Relaxed structures: Im-3m Li(110) on P42/mnm RuO2(110)

12 cells of Li(110) on 5 of RuO2(110), with [1-11] along [1-1-2]; the film is strained by −1.6% and −2.5% in the plane and +1.2% along its normal. The learned potential PET-MAD placed the film on the substrate, for up to three pairs of terminations. DFT then relaxed up to 6 Å on each side of the interface, with the rest of the substrate held and the rest of the film rigid, and the same atoms of each slab alone.

The interface (Li60O80Ru40), relaxed in r2SCAN+rVV10:
180
Lattice="-6.2205 6.3195 0 -9.3307 -6.3195 0 0 0 35.84" pbc="T T F"
O -12.445 0.005 6.674
O -9.335 0.005 6.674
O -6.225 0.005 6.674
O -3.115 0.005 6.674
O -0.004 0.005 6.674
O -10.885 -4.359 7.798
O -7.775 -4.359 7.798
O -10.883 -1.957 7.797
O -7.773 -1.957 7.797
O -4.663 -1.957 7.797
Ru -13.998 0.001 7.766
Ru -10.888 0.001 7.766
Ru -7.778 0.001 7.766
Ru -4.668 0.001 7.766
Ru -1.557 0.001 7.766
O -10.885 1.961 7.798
O -7.775 1.961 7.798
O -4.664 1.961 7.798
O -7.773 4.363 7.797
O -4.663 4.363 7.797
Ru -12.439 -3.158 7.943
Ru -9.329 -3.157 7.943
Ru -6.218 -3.157 7.943
Ru -9.329 3.162 7.943
Ru -6.218 3.162 7.943
O -9.329 -6.318 9.056
O -12.439 0.001 9.056
O -9.329 0.001 9.056
O -6.219 0.001 9.056
O -3.109 0.001 9.056
O -9.332 -3.16 9.812
O -6.222 -3.16 9.812
O -9.332 3.159 9.812
O -6.222 3.159 9.812
O -3.111 3.159 9.812
Ru -9.329 -6.317 10.996
O -7.774 -5.099 11.011
Ru -10.886 -3.159 11.026
Ru -7.776 -3.159 11.026
Ru -4.666 -3.159 11.026
O -13.994 -1.219 11.012
O -10.884 -1.219 11.012
O -7.774 -1.219 11.012
O -4.664 -1.219 11.012
Ru -12.44 0.002 10.996
Ru -9.329 0.002 10.996
Ru -6.219 0.002 10.996
Ru -3.109 0.002 10.996
O -10.885 1.221 11.011
O -7.774 1.221 11.011
O -4.664 1.221 11.011
O -1.554 1.221 11.011
Ru -7.776 3.16 11.026
Ru -4.666 3.16 11.026
O -7.774 5.1 11.012
O -9.331 -3.16 12.245
O -6.221 -3.16 12.245
O -9.331 3.16 12.245
O -6.221 3.16 12.245
O -3.11 3.16 12.245
O -12.441 0 12.946
O -9.331 0 12.946
O -6.221 0 12.946
O -3.11 0 12.946
O 0 0 12.946
O -10.885 -4.392 14.166
O -7.774 -4.386 14.179
Ru -9.34 -3.17 14.184
Ru -6.211 -3.163 14.167
O -10.886 -1.936 14.178
O -7.778 -1.94 14.197
O -4.658 -1.938 14.193
Ru -13.998 -0.004 14.179
Ru -10.886 -0.001 14.168
Ru -7.774 -0.002 14.166
Ru -4.662 0.002 14.19
Ru -1.559 0 14.195
O -10.873 1.928 14.171
O -7.778 1.927 14.154
O -4.668 1.937 14.193
Ru -9.321 3.159 14.18
Ru -6.237 3.157 14.161
Ru -3.104 3.151 14.164
O -7.784 4.387 14.181
O -4.674 4.374 14.199
O -15.543 -0.004 15.389
O -12.445 -0.024 15.374
O -9.328 0.007 15.367
O -6.22 0.036 15.37
O -3.12 0.018 15.416
O -9.394 -3.221 16.123
O -6.17 -3.213 16.077
O -9.25 3.118 16.13
O -3.047 3.087 16.14
O -6.33 3.131 16.155
Ru -4.692 3.122 17.075
Ru -7.761 -3.186 17.242
O -7.702 -1.267 17.309
Ru -9.306 -0.061 17.276
Ru -6.115 -0.077 17.27
Ru -2.885 -0.09 17.318
Ru -12.491 -0.048 17.286
Ru -0.142 -0.037 17.296
Ru -10.831 3.078 17.295
O -7.845 -5.144 17.395
O -14.079 -1.278 17.35
O -4.541 -1.276 17.418
O -10.883 -1.236 17.361
O -10.904 1.148 17.393
O -7.743 1.114 17.425
Ru -10.873 -3.146 17.479
Ru -7.795 3.044 17.476
O -4.514 1.209 17.651
O -7.741 5.006 18.085
O -1.526 1.188 18.213
O -6.228 -3.205 18.699
O -9.194 -2.978 18.754
Li -3.24 1.786 18.994
Li -7.744 -4.517 19.236
Li -13.493 -1.802 19.159
Li -7.623 -1.82 19.229
Li -5.654 1.519 19.174
Li -11.203 1.699 19.221
O -9.625 2.917 19.193
Li -4.766 -1.891 19.27
Li -10.563 -1.524 19.291
Li -8.251 1.514 19.323
O -11.925 -2.866 19.439
O -6.821 2.817 19.45
Li -1.325 -0.082 19.61
Li -8.21 4.003 19.627
Li -10.339 -3.936 19.741
Li -9.812 2.728 21.107
Li -6.341 3.116 21.163
Li -12.16 -2.764 21.265
Li -14.382 -0.485 21.886
Li -6.842 -4.215 22.022
Li -8.934 -2.164 21.988
Li -11.003 0.02 21.959
Li -7.655 0.483 21.959
Li -4.124 0.901 21.956
Li -5.63 -1.508 22.051
Li -2.202 -1.139 22.248
Li -10.193 -4.928 22.285
Li -8.538 -4.511 24.361
Li -10.612 -2.404 24.361
Li -7.242 -1.878 24.361
Li -3.873 -1.351 24.361
Li -12.685 -0.298 24.361
Li -9.316 0.229 24.361
Li -5.946 0.755 24.361
Li -2.577 1.282 24.361
Li -11.389 2.335 24.361
Li -8.02 2.862 24.361
Li -4.65 3.389 24.361
Li -6.724 5.495 24.361
Li -10.22 -4.785 26.795
Li -6.85 -4.258 26.795
Li -12.293 -2.678 26.795
Li -8.924 -2.152 26.795
Li -5.554 -1.625 26.795
Li -2.185 -1.099 26.795
Li -14.367 -0.572 26.795
Li -10.997 -0.045 26.795
Li -7.628 0.481 26.795
Li -4.258 1.008 26.795
Li -9.701 2.588 26.795
Li -6.332 3.114 26.795
Li -8.537 -4.508 29.174
Li -10.61 -2.401 29.174
Li -7.241 -1.875 29.174
Li -3.872 -1.348 29.174
Li -12.684 -0.295 29.174
Li -9.314 0.232 29.174
Li -5.945 0.759 29.174
Li -2.576 1.285 29.174
Li -11.388 2.338 29.174
Li -8.018 2.865 29.174
Li -4.649 3.392 29.174
Li -6.723 5.498 29.174

The strained slab of Im-3m Li(110) alone (Li60), relaxed in r2SCAN+rVV10:
60
Lattice="-6.2205 6.3195 0 -9.3307 -6.3195 0 0 0 23.04" pbc="T T F"
Li -8.588 -4.458 6.709
Li -10.662 -2.352 6.709
Li -7.292 -1.825 6.709
Li -3.923 -1.298 6.709
Li -12.735 -0.245 6.709
Li -9.366 0.281 6.709
Li -5.996 0.808 6.709
Li -2.627 1.335 6.709
Li -11.439 2.388 6.709
Li -8.07 2.915 6.709
Li -4.7 3.441 6.709
Li -6.774 5.548 6.709
Li -10.271 -4.733 9.087
Li -6.902 -4.206 9.087
Li -12.345 -2.626 9.087
Li -8.975 -2.099 9.087
Li -5.606 -1.573 9.087
Li -2.236 -1.046 9.087
Li -14.418 -0.52 9.087
Li -11.049 0.007 9.087
Li -7.679 0.534 9.087
Li -4.31 1.06 9.087
Li -9.753 2.64 9.087
Li -6.383 3.167 9.087
Li -8.589 -4.463 11.517
Li -10.662 -2.356 11.517
Li -7.293 -1.83 11.517
Li -3.924 -1.303 11.517
Li -12.736 -0.25 11.517
Li -9.367 0.277 11.517
Li -5.997 0.804 11.517
Li -2.628 1.33 11.517
Li -11.44 2.383 11.517
Li -8.071 2.91 11.517
Li -4.701 3.437 11.517
Li -6.775 5.543 11.517
Li -10.27 -4.737 13.951
Li -6.901 -4.21 13.951
Li -12.344 -2.631 13.951
Li -8.974 -2.104 13.951
Li -5.605 -1.577 13.951
Li -2.236 -1.051 13.951
Li -14.417 -0.524 13.951
Li -11.048 0.003 13.951
Li -7.678 0.529 13.951
Li -4.309 1.056 13.951
Li -9.752 2.636 13.951
Li -6.383 3.162 13.951
Li -8.588 -4.46 16.331
Li -10.661 -2.353 16.331
Li -7.292 -1.827 16.331
Li -3.922 -1.3 16.331
Li -12.735 -0.247 16.331
Li -9.365 0.28 16.331
Li -5.996 0.807 16.331
Li -2.626 1.333 16.331
Li -11.439 2.386 16.331
Li -8.069 2.913 16.331
Li -4.7 3.44 16.331
Li -6.773 5.546 16.331
